Relaxed structures from a DFT study of an adlayer of NH on Si-terminated TiSi(210) (axes b < c < a)

They can include metastable forms and reference structures, such as a clean host or a free molecule. Learned potentials proposed many of the starting structures, and made any amorphous part.

A slab (H14N14Si32Ti32), relaxed in rev-vdW-DF2 with the first 36 atoms held:
92
Lattice="10.9641 0 0 -4.5495 8.8918 0 0 0 25" pbc="T T F"
Si -0.157 1.901 6
Si 4.657 3.206 6
Si -2.432 6.347 6
Si 2.382 7.652 6
Ti 2.087 3.151 6.142
Ti 6.984 4.295 6.142
Ti -0.188 7.597 6.142
Ti 4.709 8.741 6.142
Ti 1.447 0.019 6.636
Ti 6.344 1.162 6.636
Ti -0.828 4.465 6.636
Ti 4.069 5.608 6.636
Si 3.774 1.107 6.778
Si 8.588 2.413 6.778
Si 1.499 5.553 6.778
Si 6.313 6.859 6.778
Si 8.401 0.67 8.426
Si 2.251 1.975 8.426
Si 6.126 5.116 8.426
Si -0.024 6.421 8.426
Ti -0.319 1.92 8.568
Ti 4.578 3.064 8.568
Ti -2.594 6.366 8.568
Ti 2.303 7.51 8.568
Ti 7.73 3.234 9.062
Ti 1.663 4.377 9.062
Ti 5.455 7.68 9.062
Ti -0.612 8.823 9.062
Si 6.182 1.181 9.204
Si -0.907 4.322 9.204
Si 3.907 5.627 9.204
Si -3.182 8.768 9.204
Si -0.155 0.744 10.852
Si 3.72 3.885 10.852
Si -2.43 5.19 10.852
Si 1.445 8.331 10.852
Ti 8.247 0.658 11.024
Ti 2.169 1.829 11.002
Ti 5.982 5.131 10.974
Ti -0.109 6.282 11.008
Ti -0.744 3.158 11.42
Ti -3.016 7.618 11.409
Ti 3.043 6.418 11.504
Ti 5.33 1.968 11.626
Si 7.68 3.066 11.63
Si 1.477 4.37 11.61
Si 5.407 7.513 11.602
Si -0.776 8.838 11.64
Si 6.032 3.862 13.146
Si 1.015 2.671 13.203
Si -1.283 7.128 13.183
Si 3.774 8.238 13.216
Ti 3.466 3.794 13.401
Ti 1.237 8.259 13.446
Ti 10.692 0.515 13.492
Ti 8.38 5.008 13.479
Ti 7.847 1.768 13.811
Ti 0.327 5.196 13.799
Ti 5.556 6.283 13.836
Ti 2.68 0.805 13.858
Si 2.781 6.134 13.998
Si 5.314 1.869 14.39
N 4.949 8.051 14.579
N 6.572 3.193 14.748
N 9.581 1.868 14.802
N 0.989 3.489 14.838
N 7.322 6.273 14.817
N -1.265 7.912 14.821
N 3.728 2.278 14.929
N 4.03 5.342 14.902
N 1.37 6.642 14.874
N 6.285 0.603 15.028
N 1.095 0.28 15.098
N -1.293 4.695 15.074
H -0.451 7.726 15.413
H 1.782 3.354 15.47
H 9.379 1.238 15.603
H 7.136 5.668 15.645
H 4.657 8.172 15.557
Si -0.607 3.197 15.699
H 6.687 3.634 15.668
Si -2.847 7.629 15.705
H 0.754 0.899 15.86
H 3.554 2.389 15.937
H 4.03 5.245 15.924
H -1.525 5.349 15.851
H 1.403 6.715 15.898
H 6.518 0.395 16.005
N -0.435 2.621 17.209
N -2.706 7.017 17.206
H -0.259 3.133 18.068
H -2.436 7.508 18.053

A slab (H14N14Si32Ti32), relaxed in rev-vdW-DF2 with the first 36 atoms held:
92
Lattice="10.9641 0 0 -4.5495 8.8918 0 0 0 25" pbc="T T F"
Si -0.157 1.901 6
Si 4.657 3.206 6
Si -2.432 6.347 6
Si 2.382 7.652 6
Ti 2.087 3.151 6.142
Ti 6.984 4.295 6.142
Ti -0.188 7.597 6.142
Ti 4.709 8.741 6.142
Ti 1.447 0.019 6.636
Ti 6.344 1.162 6.636
Ti -0.828 4.465 6.636
Ti 4.069 5.608 6.636
Si 3.774 1.107 6.778
Si 8.588 2.413 6.778
Si 1.499 5.553 6.778
Si 6.313 6.859 6.778
Si 8.401 0.67 8.426
Si 2.251 1.975 8.426
Si 6.126 5.116 8.426
Si -0.024 6.421 8.426
Ti -0.319 1.92 8.568
Ti 4.578 3.064 8.568
Ti -2.594 6.366 8.568
Ti 2.303 7.51 8.568
Ti 7.73 3.234 9.062
Ti 1.663 4.377 9.062
Ti 5.455 7.68 9.062
Ti -0.612 8.823 9.062
Si 6.182 1.181 9.204
Si -0.907 4.322 9.204
Si 3.907 5.627 9.204
Si -3.182 8.768 9.204
Si -0.155 0.744 10.852
Si 3.72 3.885 10.852
Si -2.43 5.19 10.852
Si 1.445 8.331 10.852
Ti 8.239 0.655 11.032
Ti 2.162 1.832 11.018
Ti 5.979 5.142 10.986
Ti -0.116 6.305 11.017
Ti 5.304 1.972 11.412
Ti -3.009 7.613 11.431
Si 1.463 4.38 11.542
Ti -0.811 3.142 11.55
Si 7.593 3.077 11.553
Ti 3.038 6.428 11.557
Si 5.41 7.52 11.633
Si -0.757 8.865 11.662
Si 5.923 3.725 13.117
Si 1.143 2.674 13.215
Si -1.268 7.152 13.213
Si 3.813 8.297 13.28
Ti 3.459 3.877 13.429
Ti 8.336 4.961 13.423
Ti -0.227 0.545 13.522
Ti 1.262 8.382 13.497
Ti 0.561 5.281 13.707
Ti 7.673 1.86 13.763
Ti 2.769 0.837 13.872
Ti 5.738 6.221 13.947
Si -1.057 3.121 14.101
Si 2.882 6.266 14.111
N 7.016 3.656 14.532
N 1.675 3.798 14.545
N 5.082 8.009 14.539
N -1.157 7.949 14.835
N 9.418 1.69 14.912
N 3.838 2.24 14.941
N -1.034 4.634 14.909
N 4.126 5.393 14.93
N 7.467 6.305 14.944
N 1.44 6.75 14.942
N 1.174 0.293 15.098
N 6.282 0.818 15.127
H -0.34 7.699 15.401
H 1.523 3.533 15.528
H 6.673 3.817 15.498
H 4.854 8.158 15.53
H 3.194 2.635 15.641
H 6.885 0.375 15.834
H 0.889 0.964 15.821
H 7.344 5.671 15.755
Si -2.722 7.685 15.775
H 9.462 1.503 15.919
Si 5.264 1.986 15.856
H -1.202 4.865 15.896
H 4.185 5.123 15.921
H 1.416 6.799 15.968
N 5.384 2.949 17.147
N -2.575 7.251 17.334
H 6.094 2.857 17.873
H -2.286 7.853 18.101

A slab (H16N16Si32Ti32), relaxed in rev-vdW-DF2 with the first 36 atoms held:
96
Lattice="10.9641 0 0 -4.5495 8.8918 0 0 0 25" pbc="T T F"
Si -0.157 1.901 6
Si 4.657 3.206 6
Si -2.432 6.347 6
Si 2.382 7.652 6
Ti 2.087 3.151 6.142
Ti 6.984 4.295 6.142
Ti -0.188 7.597 6.142
Ti 4.709 8.741 6.142
Ti 1.447 0.019 6.636
Ti 6.344 1.162 6.636
Ti -0.828 4.465 6.636
Ti 4.069 5.608 6.636
Si 3.774 1.107 6.778
Si 8.588 2.413 6.778
Si 1.499 5.553 6.778
Si 6.313 6.859 6.778
Si 8.401 0.67 8.426
Si 2.251 1.975 8.426
Si 6.126 5.116 8.426
Si -0.024 6.421 8.426
Ti -0.319 1.92 8.568
Ti 4.578 3.064 8.568
Ti -2.594 6.366 8.568
Ti 2.303 7.51 8.568
Ti 7.73 3.234 9.062
Ti 1.663 4.377 9.062
Ti 5.455 7.68 9.062
Ti -0.612 8.823 9.062
Si 6.182 1.181 9.204
Si -0.907 4.322 9.204
Si 3.907 5.627 9.204
Si -3.182 8.768 9.204
Si -0.155 0.744 10.852
Si 3.72 3.885 10.852
Si -2.43 5.19 10.852
Si 1.445 8.331 10.852
Ti 8.249 0.664 11.009
Ti 2.145 1.85 11.023
Ti 5.977 5.103 11.017
Ti -0.101 6.286 11.006
Ti 5.361 2.003 11.437
Ti -0.73 3.163 11.38
Ti 3.058 6.441 11.386
Ti -2.99 7.607 11.427
Si 5.406 7.521 11.595
Si 7.705 3.061 11.672
Si 1.507 4.431 11.668
Si -0.771 8.89 11.671
Si 0.994 2.706 13.241
Si 5.999 3.704 13.207
Si -1.188 7.131 13.218
Si 3.712 8.118 13.186
Ti -2.527 5.026 13.447
Ti 1.263 8.293 13.434
Ti 10.568 0.513 13.514
Ti 3.345 3.868 13.645
Ti 5.622 6.301 13.829
Ti 2.675 0.846 13.888
Ti 7.589 1.656 13.852
Ti 0.569 5.213 13.94
N 4.875 7.977 14.556
N 1.647 6.809 14.702
N 9.342 1.743 14.801
N 7.392 6.222 14.803
N -1.226 7.94 14.845
N 3.803 2.208 14.867
N 6.534 3.211 14.865
N 4.295 5.321 14.911
N 1.054 0.219 14.991
N -1.136 4.578 14.989
N 6.211 0.66 15.054
Si -0.526 2.981 15.324
N 1.955 4.451 15.305
H 7.02 3.808 15.542
H 1.105 7.153 15.524
H 4.48 7.939 15.527
H 9.189 1.145 15.633
H -0.485 7.927 15.55
Si 5.372 2.067 15.726
H 3.185 2.353 15.697
H 4.763 4.764 15.655
H 7.167 5.678 15.665
Si 2.814 5.921 15.739
Si -2.841 7.624 15.675
H 6.654 0.069 15.79
H 0.816 0.94 15.765
H -1.314 5.151 15.84
H 1.724 3.649 15.915
N 0.285 2.382 16.615
N 3.025 7.013 16.943
N 5.052 2.497 17.25
N -2.699 7.042 17.18
H 0.63 2.873 17.438
H 3.473 6.84 17.843
H -2.516 7.536 18.049
H 5.578 2.339 18.103

A slab (H16N16Si32Ti32), relaxed in rev-vdW-DF2 with the first 36 atoms held:
96
Lattice="10.9641 0 0 -4.5495 8.8918 0 0 0 25" pbc="T T F"
Si -0.157 1.901 6
Si 4.657 3.206 6
Si -2.432 6.347 6
Si 2.382 7.652 6
Ti 2.087 3.151 6.142
Ti 6.984 4.295 6.142
Ti -0.188 7.597 6.142
Ti 4.709 8.741 6.142
Ti 1.447 0.019 6.636
Ti 6.344 1.162 6.636
Ti -0.828 4.465 6.636
Ti 4.069 5.608 6.636
Si 3.774 1.107 6.778
Si 8.588 2.413 6.778
Si 1.499 5.553 6.778
Si 6.313 6.859 6.778
Si 8.401 0.67 8.426
Si 2.251 1.975 8.426
Si 6.126 5.116 8.426
Si -0.024 6.421 8.426
Ti -0.319 1.92 8.568
Ti 4.578 3.064 8.568
Ti -2.594 6.366 8.568
Ti 2.303 7.51 8.568
Ti 7.73 3.234 9.062
Ti 1.663 4.377 9.062
Ti 5.455 7.68 9.062
Ti -0.612 8.823 9.062
Si 6.182 1.181 9.204
Si -0.907 4.322 9.204
Si 3.907 5.627 9.204
Si -3.182 8.768 9.204
Si -0.155 0.744 10.852
Si 3.72 3.885 10.852
Si -2.43 5.19 10.852
Si 1.445 8.331 10.852
Ti 8.249 0.664 11.009
Ti 2.145 1.85 11.023
Ti 5.977 5.103 11.017
Ti -0.101 6.286 11.006
Ti 5.361 2.002 11.436
Ti -0.73 3.163 11.38
Ti 3.059 6.442 11.386
Ti -2.99 7.607 11.427
Si 5.406 7.521 11.595
Si 7.705 3.061 11.672
Si 1.507 4.43 11.669
Si -0.771 8.89 11.671
Si 0.994 2.707 13.242
Si 5.998 3.703 13.206
Si -1.188 7.132 13.217
Si 3.711 8.119 13.186
Ti -2.527 5.027 13.446
Ti 1.263 8.294 13.433
Ti 10.566 0.514 13.514
Ti 3.345 3.869 13.648
Ti 5.62 6.301 13.828
Ti 2.673 0.847 13.888
Ti 7.59 1.656 13.851
Ti 0.568 5.213 13.94
N 4.874 7.978 14.555
N 1.644 6.809 14.701
N 9.342 1.744 14.801
N 7.392 6.223 14.802
N -1.228 7.94 14.844
N 3.803 2.207 14.867
N 6.534 3.211 14.863
N 4.293 5.323 14.913
N 1.053 0.219 14.991
N -1.137 4.58 14.988
N 6.212 0.659 15.053
Si -0.527 2.983 15.326
N 1.953 4.453 15.308
H 7.016 3.809 15.542
H 1.101 7.151 15.523
H -0.485 7.933 15.549
H 4.479 7.942 15.526
H 9.188 1.149 15.635
Si 5.373 2.066 15.724
H 3.186 2.347 15.698
H 4.76 4.766 15.659
H 7.166 5.678 15.662
Si 2.811 5.924 15.74
Si -2.842 7.623 15.676
H 6.654 0.066 15.788
H 0.809 0.937 15.764
H -1.315 5.152 15.839
H 1.725 3.651 15.918
N 0.277 2.383 16.62
N 3.021 7.021 16.941
N 5.054 2.499 17.247
N -2.698 7.039 17.179
H 0.636 2.876 17.436
H 3.468 6.855 17.841
H 5.585 2.35 18.099
H -2.517 7.528 18.051

A slab (H16N16Si32Ti32), relaxed in rev-vdW-DF2 with the first 36 atoms held:
96
Lattice="10.9641 0 0 -4.5495 8.8918 0 0 0 25" pbc="T T F"
Si -0.157 1.901 6
Si 4.657 3.206 6
Si -2.432 6.347 6
Si 2.382 7.652 6
Ti 2.087 3.151 6.142
Ti 6.984 4.295 6.142
Ti -0.188 7.597 6.142
Ti 4.709 8.741 6.142
Ti 1.447 0.019 6.636
Ti 6.344 1.162 6.636
Ti -0.828 4.465 6.636
Ti 4.069 5.608 6.636
Si 3.774 1.107 6.778
Si 8.588 2.413 6.778
Si 1.499 5.553 6.778
Si 6.313 6.859 6.778
Si 8.401 0.67 8.426
Si 2.251 1.975 8.426
Si 6.126 5.116 8.426
Si -0.024 6.421 8.426
Ti -0.319 1.92 8.568
Ti 4.578 3.064 8.568
Ti -2.594 6.366 8.568
Ti 2.303 7.51 8.568
Ti 7.73 3.234 9.062
Ti 1.663 4.377 9.062
Ti 5.455 7.68 9.062
Ti -0.612 8.823 9.062
Si 6.182 1.181 9.204
Si -0.907 4.322 9.204
Si 3.907 5.627 9.204
Si -3.182 8.768 9.204
Si -0.155 0.744 10.852
Si 3.72 3.885 10.852
Si -2.43 5.19 10.852
Si 1.445 8.331 10.852
Ti 8.247 0.662 11.015
Ti 2.162 1.851 11.015
Ti 5.976 5.104 11.004
Ti -0.112 6.295 11.011
Ti 5.351 2.013 11.421
Ti -0.726 3.174 11.418
Ti 3.061 6.435 11.39
Ti -3.006 7.618 11.414
Si 5.397 7.507 11.607
Si 7.691 3.058 11.682
Si 1.507 4.437 11.678
Si -0.759 8.889 11.682
Si 0.983 2.676 13.213
Si 5.979 3.701 13.223
Si -1.275 7.136 13.206
Si 3.668 8.12 13.181
Ti 10.551 0.509 13.485
Ti 3.484 3.812 13.458
Ti 8.308 5.061 13.451
Ti 1.21 8.165 13.496
Ti 0.257 5.166 13.838
Ti 5.437 6.203 13.818
Ti 2.63 0.816 13.882
Ti 7.615 1.644 13.884
N 4.853 7.977 14.547
N 9.417 1.815 14.778
N 3.777 2.221 14.809
N 7.232 6.272 14.777
N -1.327 7.938 14.843
N 6.546 3.174 14.88
N 0.894 3.44 14.869
N 1.361 6.527 14.923
N 6.159 0.616 15.037
N -1.392 4.657 15.043
N 3.925 5.207 15.026
N 0.994 0.267 15.053
H -0.573 8.001 15.534
H 4.526 8.131 15.518
H 9.23 1.208 15.605
H 1.633 3.369 15.575
H 7.012 3.776 15.567
H 7.019 5.697 15.623
Si 5.337 2.047 15.691
H 3.209 2.394 15.668
Si -0.743 3.137 15.673
Si 2.871 6.365 15.742
H 0.724 6.788 15.696
Si -2.947 7.62 15.678
H 6.605 0.068 15.814
H 0.65 0.883 15.819
H 4.41 4.679 15.784
H -1.635 5.306 15.824
N 2.994 7.436 16.94
N 4.927 2.485 17.194
N -0.601 2.551 17.173
N -2.809 6.985 17.163
H 3.7 7.443 17.676
H -0.358 3.005 18.049
H -2.512 7.425 18.03
H 5.457 2.414 18.058

A slab (H18N18Si32Ti32), relaxed in rev-vdW-DF2 with the first 36 atoms held:
100
Lattice="10.9641 0 0 -4.5495 8.8918 0 0 0 25" pbc="T T F"
Si -0.157 1.901 6
Si 4.657 3.206 6
Si -2.432 6.347 6
Si 2.382 7.652 6
Ti 2.087 3.151 6.142
Ti 6.984 4.295 6.142
Ti -0.188 7.597 6.142
Ti 4.709 8.741 6.142
Ti 1.447 0.019 6.636
Ti 6.344 1.162 6.636
Ti -0.828 4.465 6.636
Ti 4.069 5.608 6.636
Si 3.774 1.107 6.778
Si 8.588 2.413 6.778
Si 1.499 5.553 6.778
Si 6.313 6.859 6.778
Si 8.401 0.67 8.426
Si 2.251 1.975 8.426
Si 6.126 5.116 8.426
Si -0.024 6.421 8.426
Ti -0.319 1.92 8.568
Ti 4.578 3.064 8.568
Ti -2.594 6.366 8.568
Ti 2.303 7.51 8.568
Ti 7.73 3.234 9.062
Ti 1.663 4.377 9.062
Ti 5.455 7.68 9.062
Ti -0.612 8.823 9.062
Si 6.182 1.181 9.204
Si -0.907 4.322 9.204
Si 3.907 5.627 9.204
Si -3.182 8.768 9.204
Si -0.155 0.744 10.852
Si 3.72 3.885 10.852
Si -2.43 5.19 10.852
Si 1.445 8.331 10.852
Ti 8.244 0.639 11.011
Ti 2.165 1.852 10.995
Ti 5.969 5.085 11.011
Ti -0.111 6.299 10.997
Ti 5.339 2.052 11.406
Ti 3.064 6.498 11.406
Si 3.803 0.03 11.61
Ti -0.732 3.157 11.561
Si 1.529 4.478 11.612
Ti -3.008 7.602 11.55
Si 7.676 3.056 11.65
Si 5.401 7.502 11.651
Si 1.266 2.655 13.21
Si -1.018 7.103 13.213
Ti -0.104 0.45 13.41
Si 5.995 3.598 13.412
Ti -2.383 4.894 13.412
Si 3.719 8.043 13.411
Ti 3.465 3.89 13.504
Ti 1.186 8.333 13.503
Ti 8.01 1.976 13.95
Ti 3.116 0.761 13.993
Ti 0.842 5.202 14.005
Ti 5.744 6.426 13.952
N 7.318 0.26 14.431
N 5.049 4.709 14.432
N 1.297 1.412 14.48
N -0.98 5.861 14.482
N 9.77 1.493 14.783
Si -0.696 3.17 14.805
N 7.5 5.943 14.791
Si -2.959 7.619 14.828
N 6.381 2.655 14.941
N 4.112 7.107 14.94
N 4.875 0.382 15.002
N 3.575 2.467 15.031
N 8.632 3.668 14.987
N 2.61 4.833 15.01
N 1.301 6.91 15.033
N 6.366 8.117 14.988
H 7.21 0.116 15.449
H 4.939 4.564 15.449
H 1.138 1.651 15.466
H -1.139 6.091 15.47
H -0.253 8.669 15.643
H 9.596 1.11 15.723
H 2.879 2.726 15.733
H 6.696 3.308 15.664
H 2.052 4.222 15.653
H 7.325 5.552 15.727
H 0.607 7.18 15.732
H 4.424 7.763 15.662
Si 5.055 1.905 15.823
Si 2.784 6.359 15.825
N 0.391 3.839 15.888
H 8.335 3.905 15.94
N -1.879 8.278 15.923
H 6.062 8.358 15.939
H 0.02 4.384 16.674
H -2.248 8.835 16.701
N 5.407 2.271 17.364
N 3.136 6.735 17.364
H 4.965 1.95 18.22
H 2.685 6.428 18.22

A slab (H18N18Si32Ti32), relaxed in rev-vdW-DF2 with the first 36 atoms held:
100
Lattice="10.9641 0 0 -4.5495 8.8918 0 0 0 25" pbc="T T F"
Si -0.157 1.901 6
Si 4.657 3.206 6
Si -2.432 6.347 6
Si 2.382 7.652 6
Ti 2.087 3.151 6.142
Ti 6.984 4.295 6.142
Ti -0.188 7.597 6.142
Ti 4.709 8.741 6.142
Ti 1.447 0.019 6.636
Ti 6.344 1.162 6.636
Ti -0.828 4.465 6.636
Ti 4.069 5.608 6.636
Si 3.774 1.107 6.778
Si 8.588 2.413 6.778
Si 1.499 5.553 6.778
Si 6.313 6.859 6.778
Si 8.401 0.67 8.426
Si 2.251 1.975 8.426
Si 6.126 5.116 8.426
Si -0.024 6.421 8.426
Ti -0.319 1.92 8.568
Ti 4.578 3.064 8.568
Ti -2.594 6.366 8.568
Ti 2.303 7.51 8.568
Ti 7.73 3.234 9.062
Ti 1.663 4.377 9.062
Ti 5.455 7.68 9.062
Ti -0.612 8.823 9.062
Si 6.182 1.181 9.204
Si -0.907 4.322 9.204
Si 3.907 5.627 9.204
Si -3.182 8.768 9.204
Si -0.155 0.744 10.852
Si 3.72 3.885 10.852
Si -2.43 5.19 10.852
Si 1.445 8.331 10.852
Ti 8.244 0.645 11.023
Ti 2.145 1.882 10.981
Ti 5.969 5.089 11.007
Ti -0.116 6.319 10.954
Ti 5.343 2.042 11.416
Ti 3.069 6.488 11.422
Si 3.79 0.065 11.646
Ti -0.708 3.146 11.584
Si 7.684 3.062 11.641
Si 5.408 7.51 11.628
Ti -2.973 7.593 11.622
Si 1.51 4.507 11.652
Si 1.337 2.628 13.231
Si -0.876 7.054 13.195
Ti -0.118 0.454 13.403
Si 5.983 3.637 13.374
Ti -2.349 4.893 13.385
Si 3.727 8.13 13.386
Ti 3.465 4.002 13.464
Ti 1.219 8.455 13.484
Ti 8.008 1.976 13.939
Ti 5.703 6.422 13.902
Ti 3.216 0.593 14.201
Ti 0.957 5.06 14.245
N 5.029 4.733 14.431
N -0.907 5.787 14.433
N 7.316 0.3 14.484
N 1.356 1.356 14.464
Si -2.998 7.526 14.618
N 7.468 5.861 14.722
N 9.767 1.435 14.833
N 3.622 2.487 14.817
Si -0.702 3.093 14.778
N 6.401 2.734 14.919
N 8.66 3.658 14.947
N 1.347 6.948 14.87
N 4.119 7.163 14.901
N 6.381 8.084 14.953
N 4.94 0.452 15.271
N 2.668 4.875 15.304
H 2.826 2.632 15.443
H -1.121 6.014 15.412
H 7.26 0.122 15.506
H 1.119 1.474 15.454
H 4.987 4.582 15.458
H 0.544 7.079 15.496
H 6.726 3.426 15.598
H 4.46 7.831 15.598
H 7.318 5.536 15.689
N -1.855 8.154 15.686
H 9.568 1.046 15.765
Si 5.029 2.091 15.81
Si 2.766 6.53 15.83
N 0.287 3.927 15.851
H 8.402 3.908 15.909
H 6.125 8.286 15.925
H 0.446 8.661 16.025
H 2.924 4.226 16.055
H 0.985 3.483 16.447
H -2.128 8.527 16.6
N 5.112 2.873 17.239
N 2.978 7.281 17.265
H 4.7 2.639 18.138
H 2.489 7.096 18.138
